Relaxed surfaces of TiNi2Hf3 (Fd-3m)

Miller indices refer to the conventional cell with roughly a = 11.8 Å. A slab's termination, or an adsorbate's site, needn't be the most stable one. Unless it was free, the lattice is the bulk crystal's, which may come from another functional.

A (111) slab (24 Hf, 16 Ni and 8 Ti atoms), relaxed in r2SCAN with the first 17 atoms held:
48
Lattice="8.3202 0 0 -4.1601 7.2055 0 0 0 27.0687" pbc="T T F"
Ti 2.08 1.201 11.353
Ti 0 4.804 11.353
Ti 4.16 4.804 11.353
Ni -2.08 6.005 12.224
Hf 4.642 0.278 12.595
Hf 7.839 0.278 12.595
Hf 6.24 3.047 12.595
Ni 0.675 2.792 12.775
Ni 3.485 2.792 12.775
Ni 2.08 5.225 12.775
Hf 2.08 0.645 14.293
Hf -0.482 5.082 14.293
Hf 4.642 5.082 14.293
Ti 2.08 3.603 14.749
Hf -0.482 2.124 15.205
Hf 4.642 2.124 15.205
Hf 2.08 6.561 15.205
Hf 4.673 0.296 7.623
Hf 7.807 0.296 7.623
Hf 6.24 3.01 7.623
Ti -2.08 6.005 7.996
Hf 2.08 1.776 8.404
Hf 0.498 4.516 8.404
Hf 3.662 4.516 8.404
Ni -2.08 4.368 9.929
Ni -3.498 6.823 9.929
Ni -0.662 6.823 9.929
Hf -0.467 2.132 10.132
Hf 4.627 2.132 10.132
Hf 2.08 6.544 10.132
Ni 2.08 3.603 10.388
Ni 2.08 1.914 16.701
Ni 0.618 4.447 16.701
Ni 3.542 4.447 16.701
Hf -2.08 4.165 16.982
Hf -3.673 6.924 16.982
Hf -0.487 6.924 16.982
Ni 6.24 1.201 17.166
Ti 0.056 2.434 18.112
Ti 4.104 2.434 18.112
Ti 2.08 5.94 18.112
Ni 2.08 3.603 18.636
Ni 4.748 0.339 19.258
Ni 7.733 0.339 19.258
Ni 6.24 2.924 19.258
Hf 2.08 0.687 19.519
Hf -0.445 5.061 19.519
Hf 4.605 5.061 19.519

A (111) slab (48 Hf, 32 Ni and 16 Ti atoms), relaxed in r2SCAN:
96
Lattice="8.3202 0 0 0 14.411 0 0 0 28.5868" pbc="T T F"
Hf 4.736 13.837 8.043
Hf 7.744 13.837 8.043
Hf 6.24 11.039 8.097
Hf 2.08 4.932 8.233
Hf 4.215 7.271 8.164
Hf 8.265 7.271 8.164
Ti 2.08 1.207 8.598
Hf 6.24 1.689 9.419
Hf 0.477 11.553 9.529
Hf 3.683 11.553 9.529
Ni 2.08 13.514 9.472
Ni 0.348 2.23 9.625
Ni 3.812 2.23 9.625
Hf 4.642 4.624 9.581
Hf 7.839 4.624 9.581
Ni 6.24 6.863 9.617
Hf 2.08 8.743 9.706
Ni 4.958 9.198 9.654
Ni 7.522 9.198 9.654
Ni 6.24 13.223 9.955
Ni 2.08 6.093 10.315
Ti 2.08 3.587 10.823
Ti 0.029 14.406 10.816
Ti 4.131 14.406 10.816
Ti 4.169 7.173 11.043
Ti 8.311 7.173 11.043
Ti 6.24 10.951 10.987
Ni 2.08 1.211 11.555
Ni 6.24 8.475 11.818
Hf 2.08 12.566 12.039
Hf 4.702 2.711 12.075
Hf 7.779 2.711 12.075
Hf 0.473 9.893 12.124
Hf 3.687 9.893 12.124
Hf 6.24 5.423 12.201
Ni 6.24 0.438 12.282
Ni 4.764 12.461 12.344
Ni 7.716 12.461 12.344
Ni 0.704 5.122 12.386
Ni 3.456 5.122 12.386
Ni 2.08 7.698 12.391
Hf 0.49 0.301 13.773
Hf 3.67 0.301 13.773
Hf 2.08 3.053 13.828
Hf 4.658 7.491 13.898
Hf 7.822 7.491 13.898
Hf 6.24 10.243 13.866
Ti 2.08 5.986 14.334
Ti 6.24 13.229 14.253
Hf 2.08 8.972 14.721
Hf 0.498 11.724 14.689
Hf 3.662 11.724 14.689
Hf 6.24 1.751 14.759
Hf 4.65 4.502 14.814
Hf 7.83 4.502 14.814
Ni 0.604 6.754 16.243
Ni 3.556 6.754 16.243
Ni 6.24 11.517 16.195
Ni 4.864 14.093 16.201
Ni 7.616 14.093 16.201
Ni 2.08 4.365 16.305
Hf 2.08 13.792 16.386
Hf 0.542 2.092 16.512
Hf 3.618 2.092 16.512
Hf 6.24 6.649 16.548
Hf 4.633 9.322 16.462
Hf 7.847 9.322 16.462
Ni 2.08 10.74 16.769
Ni 6.24 3.593 17.032
Ti 0.009 12.042 17.544
Ti 4.151 12.042 17.544
Ti 2.08 8.263 17.6
Ti 6.24 1.216 17.764
Ti 4.189 4.808 17.771
Ti 8.291 4.808 17.771
Ni 6.24 13.122 18.272
Ni 2.08 5.992 18.631
Ni 0.798 10.017 18.932
Ni 3.362 10.017 18.932
Hf 6.24 10.471 18.881
Hf 0.482 0.179 19.006
Hf 3.679 0.179 19.006
Ni 4.508 2.574 18.962
Ni 7.972 2.574 18.962
Ni 2.08 12.351 18.97
Ni 6.24 5.7 19.114
Hf 4.637 7.662 19.058
Hf 7.843 7.662 19.058
Hf 2.08 3.115 19.168
Ti 6.24 3.597 19.988
Hf 0.055 11.943 20.423
Hf 4.105 11.943 20.423
Hf 6.24 14.283 20.354
Hf 0.576 5.378 20.544
Hf 3.584 5.378 20.544
Hf 2.08 8.176 20.49

A (110) slab (36 Hf, 24 Ni and 12 Ti atoms), relaxed in r2SCAN with the first 24 atoms held:
72
Lattice="8.3202 0 0 0 11.7666 0 0 0 26.0757" pbc="T T F"
Hf 2.08 0.79 11.66
Ni 0.675 3.419 11.66
Ni 3.485 3.419 11.66
Hf 6.24 3.731 11.66
Ti 0 5.883 11.66
Ti 4.16 5.883 11.66
Hf 2.08 8.035 11.66
Ni 4.836 8.347 11.66
Ni 7.645 8.347 11.66
Hf 6.24 10.977 11.66
Ni 2.08 5.406 13.065
Ni 6.24 6.361 13.065
Hf 4.642 1.471 13.259
Hf 7.839 1.471 13.259
Hf 0.482 10.296 13.259
Hf 3.679 10.296 13.259
Ti 2.08 2.942 13.74
Ti 6.24 8.825 13.74
Hf 4.642 4.412 14.222
Hf 7.839 4.412 14.222
Hf 0.482 7.354 14.222
Hf 3.679 7.354 14.222
Ni 2.08 0.478 14.416
Ni 6.24 11.289 14.416
Hf 6.24 2.368 7.4
Hf 2.08 9.399 7.4
Ti 0 0 7.546
Ti 4.16 0 7.546
Hf 2.08 4.978 7.567
Hf 6.24 6.788 7.567
Ni 0.581 2.468 7.779
Ni 3.579 2.468 7.779
Ni 4.741 9.299 7.779
Ni 7.739 9.299 7.779
Ni 2.08 0.409 8.892
Ni 6.24 11.357 8.892
Hf 4.691 4.456 9.02
Hf 7.789 4.456 9.02
Hf 0.531 7.311 9.02
Hf 3.629 7.311 9.02
Ti 2.08 2.976 9.659
Ti 6.24 8.791 9.659
Hf 4.659 1.484 9.995
Hf 7.821 1.484 9.995
Hf 0.499 10.283 9.995
Hf 3.661 10.283 9.995
Ni 2.08 5.436 10.246
Ni 6.24 6.33 10.246
Ni 0.497 2.499 15.667
Ni 3.664 2.499 15.667
Ni 4.657 9.268 15.667
Ni 7.824 9.268 15.667
Hf 2.08 5.184 15.834
Hf 6.24 6.582 15.834
Ti 0 0 15.879
Ti 4.16 0 15.879
Hf 6.24 2.207 15.921
Hf 2.08 9.559 15.921
Ni 2.08 0.14 17.438
Ti 2.08 2.66 17.399
Ti 6.24 9.106 17.399
Ni 6.24 11.626 17.438
Hf 4.621 4.385 17.507
Hf 7.86 4.385 17.507
Hf 0.461 7.382 17.507
Hf 3.7 7.382 17.507
Ni 2.08 5.309 18.232
Ni 6.24 6.457 18.232
Hf 4.542 1.451 18.41
Hf 7.938 1.451 18.41
Hf 0.382 10.316 18.41
Hf 3.778 10.316 18.41

A (100) slab (48 Hf, 32 Ni and 16 Ti atoms), relaxed in r2SCAN:
96
Lattice="8.3202 0 0 0 16.6404 0 0 0 26.7666" pbc="T T F"
Ti 1.857 2.08 7.713
Ti 6.464 2.08 7.713
Hf 0 6.139 8.183
Hf 0 14.662 8.183
Ni 0 0.709 8.379
Ni 0 3.451 8.379
Ni 0 8.978 8.411
Ni 0 11.823 8.411
Hf 2.526 4.716 8.934
Hf 5.795 4.716 8.934
Hf 2.47 7.894 8.862
Hf 5.85 7.894 8.862
Hf 2.47 12.907 8.862
Hf 5.85 12.907 8.862
Hf 2.526 16.084 8.934
Hf 5.795 16.084 8.934
Hf 4.16 2.08 9.559
Hf 4.16 10.4 9.673
Ni 1.451 10.4 10.044
Ni 6.869 10.4 10.044
Ni 1.309 2.08 10.095
Ni 7.011 2.08 10.095
Ti 0 8.179 10.518
Ti 0 12.622 10.518
Ti 0 4.393 10.615
Ti 0 16.408 10.615
Ni 1.605 6.286 10.853
Ni 6.715 6.286 10.853
Ni 1.605 14.515 10.853
Ni 6.715 14.515 10.853
Hf 4.16 6.276 11.095
Hf 4.16 14.525 11.095
Hf 2.599 0.507 11.878
Hf 5.721 0.507 11.878
Hf 2.599 3.653 11.878
Hf 5.721 3.653 11.878
Hf 2.6 8.811 11.9
Hf 5.721 8.811 11.9
Hf 2.6 11.99 11.9
Hf 5.721 11.99 11.9
Hf 0 10.4 12.548
Hf 0 2.08 12.573
Ni 0 7.628 12.952
Ni 0 13.173 12.952
Ni 0 4.769 13.084
Ni 0 16.031 13.084
Ti 2.08 6.23 13.383
Ti 6.24 6.23 13.383
Ti 2.08 14.57 13.383
Ti 6.24 14.57 13.383
Ni 4.16 4.769 13.682
Ni 4.16 16.031 13.682
Ni 4.16 7.628 13.814
Ni 4.16 13.173 13.814
Hf 4.16 2.08 14.193
Hf 4.16 10.4 14.219
Hf 1.561 0.507 14.889
Hf 6.76 0.507 14.889
Hf 1.561 3.653 14.889
Hf 6.76 3.653 14.889
Hf 1.56 8.811 14.866
Hf 6.76 8.811 14.866
Hf 1.56 11.99 14.866
Hf 6.76 11.99 14.866
Hf 0 6.276 15.672
Hf 0 14.525 15.672
Ni 2.555 6.286 15.914
Ni 5.765 6.286 15.914
Ni 2.555 14.515 15.914
Ni 5.765 14.515 15.914
Ti 4.16 4.393 16.151
Ti 4.16 8.179 16.249
Ti 4.16 12.622 16.249
Ti 4.16 16.408 16.151
Ni 2.851 2.08 16.671
Ni 5.47 2.08 16.671
Ni 2.709 10.4 16.723
Ni 5.611 10.4 16.723
Hf 0 10.4 17.094
Hf 0 2.08 17.208
Hf 1.635 4.716 17.833
Hf 6.686 4.716 17.833
Hf 1.635 16.084 17.833
Hf 6.686 16.084 17.833
Hf 1.69 7.894 17.905
Hf 6.63 7.894 17.905
Hf 1.69 12.907 17.905
Hf 6.63 12.907 17.905
Ni 4.16 0.709 18.387
Ni 4.16 3.451 18.387
Ni 4.16 8.978 18.355
Ni 4.16 11.823 18.355
Hf 4.16 6.139 18.583
Hf 4.16 14.662 18.583
Ti 2.303 2.08 19.054
Ti 6.017 2.08 19.054

A (311) slab (36 Hf, 24 Ni and 12 Ti atoms), relaxed in r2SCAN with the first 26 atoms held:
72
Lattice="8.3202 0 0 -4.1601 13.7975 0 0 0 25.4706" pbc="T T F"
Hf 2.08 8.443 10.875
Ti -2.08 10.662 11.048
Hf 2.08 12.88 11.22
Ni -3.485 12.747 11.503
Ni -0.675 12.747 11.503
Hf -0.482 1.69 11.697
Hf 4.642 1.69 11.697
Hf 2.08 3.426 11.762
Ni 6.24 6.459 11.791
Hf 0.482 10.47 12.584
Hf 3.679 10.47 12.584
Ni 2.08 6.052 12.655
Ti 2.08 0.627 12.822
Ti 0 7.526 12.822
Ti 4.16 7.526 12.822
Ni -2.08 9 12.989
Hf -0.482 4.582 13.06
Hf 4.642 4.582 13.06
Ni 2.08 8.593 13.853
Hf -2.08 11.626 13.881
Hf 0.482 13.362 13.947
Hf 3.679 13.362 13.947
Ni 0.675 2.305 14.141
Ni 3.485 2.305 14.141
Hf 6.24 2.172 14.423
Ti 2.08 4.39 14.595
Ti 6.24 3.035 7.683
Hf 2.08 5.316 7.817
Hf 0.475 8.034 8.237
Hf 3.685 8.034 8.237
Hf -2.08 9.962 8.216
Ni -0.649 5.128 8.267
Ni 4.81 5.128 8.267
Ni 2.08 12.742 8.664
Hf 0.523 2.977 9.034
Hf 3.637 2.977 9.034
Ti -2.08 7.017 9.221
Ti 0.066 0.011 9.263
Ti 4.094 0.011 9.263
Hf 0.487 10.835 9.438
Hf 3.673 10.835 9.438
Ni -2.08 12.329 9.432
Ni 6.24 1.517 9.496
Ni 2.08 1.07 10.264
Hf 6.24 4.157 10.349
Hf 0.499 5.848 10.423
Hf 3.661 5.848 10.423
Ni -0.627 8.579 10.588
Ni 4.787 8.579 10.588
Hf 6.24 6.543 14.801
Ni 0.578 6.42 15.039
Ni 3.582 6.42 15.039
Hf -0.494 9.197 15.207
Hf 4.654 9.197 15.207
Ni 2.08 0.142 15.384
Hf 2.08 10.942 15.37
Ni 2.08 13.602 15.975
Ni 2.08 2.73 16.215
Hf -0.481 4.201 16.235
Hf 4.642 4.201 16.235
Ti 2.08 7.939 16.302
Ti 0.099 1.253 16.351
Ti 4.061 1.253 16.351
Hf -0.487 12.045 16.619
Hf 4.647 12.045 16.619
Ni 6.24 2.277 16.95
Ni 0.621 9.767 17.332
Ni 3.539 9.767 17.332
Hf 2.08 5.077 17.437
Hf -0.483 7.014 17.434
Hf 4.643 7.014 17.434
Hf -2.08 9.695 17.796

A (331) slab (48 Hf, 32 Ni and 16 Ti atoms), relaxed in r2SCAN with the first 41 atoms held:
96
Lattice="8.3202 0 0 4.1601 18.1335 0 0 0 25.7628" pbc="T T F"
Hf 4.642 2.019 10.879
Hf 7.839 2.019 10.879
Hf 2.08 8.775 10.928
Ni 4.836 9.079 10.857
Ni 7.645 9.079 10.857
Hf 4.642 14.205 11.291
Hf 7.839 14.205 11.291
Ti 4.16 6.681 11.422
Ti 8.32 6.681 11.422
Ti 10.4 15.747 11.422
Hf 4.642 17.29 11.553
Hf 7.839 17.29 11.553
Hf 6.24 4.586 11.916
Ni 3.485 4.282 11.987
Ni 8.996 4.282 11.987
Hf 3.679 11.342 11.966
Hf 8.802 11.342 11.966
Hf 2.08 1.723 12.591
Ni 10.4 13.504 12.645
Ni 6.24 7.468 12.68
Ti 6.24 10.021 12.772
Ni 2.08 6.538 12.899
Ni 6.24 12.574 12.864
Hf 6.24 0.186 12.953
Hf 3.679 8.7 13.578
Hf 8.802 8.7 13.578
Hf 6.24 15.456 13.628
Ni 8.996 15.76 13.556
Ni 11.805 15.76 13.556
Hf 4.642 2.753 13.99
Hf 7.839 2.753 13.99
Ti 2.08 4.295 14.122
Ti 4.16 13.362 14.122
Ti 8.32 13.362 14.122
Hf 4.642 5.837 14.253
Hf 7.839 5.837 14.253
Hf 10.4 11.267 14.615
Ni 4.836 10.963 14.687
Ni 7.645 10.963 14.687
Hf 4.642 18.023 14.665
Hf 7.839 18.023 14.665
Hf 2.08 4.939 7.8
Ni 6.24 11.491 7.863
Hf 6.24 2.242 8.177
Hf 4.695 13.564 8.232
Hf 7.786 13.564 8.232
Ni 3.617 2.427 8.508
Ni 8.863 2.427 8.508
Hf 3.66 7.505 8.534
Hf 8.82 7.505 8.534
Ti 8.514 18.055 8.79
Ti 12.287 18.055 8.79
Ti 6.24 9.049 8.86
Hf 3.693 10.568 8.866
Hf 8.787 10.568 8.866
Hf 4.683 4.725 9.215
Hf 7.798 4.725 9.215
Hf 6.24 16.036 9.206
Ni 8.914 15.609 9.392
Ni 11.887 15.609 9.392
Hf 10.4 13.132 9.817
Ni 2.08 0.678 9.941
Ni 6.24 6.821 9.949
Ni 2.08 6.005 10.144
Ti 2.08 3.373 10.159
Hf 6.24 11.682 10.276
Ni 10.4 18.037 10.267
Ni 2.08 1.927 15.203
Hf 6.24 8.384 15.288
Ni 10.4 14.015 15.441
Ti 10.4 16.621 15.356
Ni 6.24 1.117 15.485
Ni 6.24 13.31 15.618
Hf 2.08 6.931 15.676
Hf 6.24 4.141 16.346
Ni 3.617 4.328 16.254
Ni 8.863 4.328 16.254
Hf 4.686 15.364 16.345
Hf 7.794 15.364 16.345
Hf 3.673 9.536 16.714
Hf 8.807 9.536 16.714
Ti 6.24 11.072 16.658
Ti 4.276 1.891 16.844
Ti 8.204 1.891 16.844
Hf 3.655 12.605 17.012
Hf 8.825 12.605 17.012
Ni 8.947 17.554 17.075
Ni 11.853 17.554 17.075
Ni 2.08 2.648 17.441
Hf 4.635 6.619 17.374
Hf 7.846 6.619 17.374
Hf 6.24 18.079 17.405
Ni 6.24 8.694 17.686
Hf 10.4 15.215 17.814
Ti 2.08 4.92 17.995
Ni 2.08 7.512 17.976

A (210) slab (48 Hf, 32 Ni and 16 Ti atoms), relaxed in r2SCAN with the first 36 atoms held:
96
Lattice="11.7666 0 0 -5.8833 13.1554 0 0 0 25.5073" pbc="T T F"
Hf 7.354 4.909 10.82
Ni -3.419 12.515 10.985
Hf 4.412 3.995 11.125
Ni -0.478 2.417 11.447
Ni 5.406 6.791 11.413
Hf -0.79 11.182 11.43
Hf 3.731 11.182 11.43
Hf -1.471 5.214 11.734
Ni -3.419 9.85 11.874
Hf 1.471 4.3 12.039
Hf 4.412 0.962 12.136
Ti 8.825 2.631 12.087
Ti 5.883 9.209 12.087
Ni 3.419 8.568 12.301
Hf 7.354 0.049 12.441
Ni 6.361 2.845 12.728
Hf 0.79 7.235 12.745
Hf 8.035 7.235 12.745
Ni 6.361 11.626 12.762
Hf 1.471 1.267 13.05
Ni 3.419 5.903 13.189
Hf 10.296 0.353 13.354
Ti 5.883 5.262 13.403
Ti -2.942 11.84 13.403
Hf 1.471 10.171 13.452
Ni 8.347 4.621 13.617
Hf -1.471 9.257 13.756
Ni -0.478 12.053 14.044
Hf -0.79 3.289 14.061
Hf 3.731 3.289 14.061
Ni 5.406 7.68 14.078
Hf 4.412 10.476 14.365
Ni 8.347 1.956 14.505
Ti 5.883 1.316 14.718
Ti 2.942 7.893 14.718
Hf 7.354 9.562 14.67
Ni 6.275 1.372 7.832
Hf 7.14 3.829 7.94
Hf 1.308 0.01 8.2
Hf 4.209 3.041 8.192
Ti 8.896 1.322 8.304
Ti 0.135 7.596 8.286
Ni -2.284 8.41 8.364
Hf 4.485 11.925 8.602
Ni 2.515 7.077 8.72
Hf -2.307 5.866 8.804
Hf 5.032 5.968 8.757
Ni -0.575 1.519 9.13
Ni -0.555 10.218 9.106
Hf -1.596 13.142 9.069
Ti 0.043 3.987 9.329
Hf 1.471 12.126 9.334
Ni 2.565 4.618 9.407
Ti -3.16 10.655 9.434
Hf 4.385 8.799 9.458
Ni 9.352 3.334 9.666
Hf 7.266 7.938 9.699
Ni 6.194 10.668 10.039
Hf 6.593 1.92 10.145
Hf 2.132 1.997 10.135
Ni 0.456 6.307 10.22
Hf 1.499 9.164 10.337
Ni 9.256 0.608 10.606
Hf -1.528 8.262 10.671
Ti -5.846 13.098 10.805
Ti 2.981 6.591 10.901
Hf -1.52 6.227 14.81
Ni 3.348 0.688 14.931
Hf 1.463 5.304 15.094
Ni 0.448 8.172 15.236
Ni 6.395 3.713 15.349
Hf -5.164 12.521 15.34
Hf 2.11 12.522 15.399
Hf 7.304 6.583 15.754
Ni -2.413 11.128 15.82
Hf 4.447 5.594 16.016
Ti 8.834 3.837 16.079
Ni 2.544 9.859 16.116
Hf 1.469 2.298 16.155
Ti 0.041 10.474 16.177
Ni -0.587 12.94 16.392
Hf 10.226 1.292 16.464
Ni -0.353 4.261 16.508
Hf -2.309 8.618 16.706
Hf 4.998 8.465 16.791
Hf 4.381 2.595 17.015
Ni 2.6 7.06 16.964
Ni -2.364 6.027 17.156
Ti 0.139 6.934 17.188
Hf 7.165 1.491 17.316
Hf 4.183 11.419 17.315
Ti -2.85 13.074 17.252
Hf -4.672 10.607 17.547
Ni -5.455 13.051 17.673
Hf 6.622 4.494 17.766
Hf 2.211 4.712 17.916
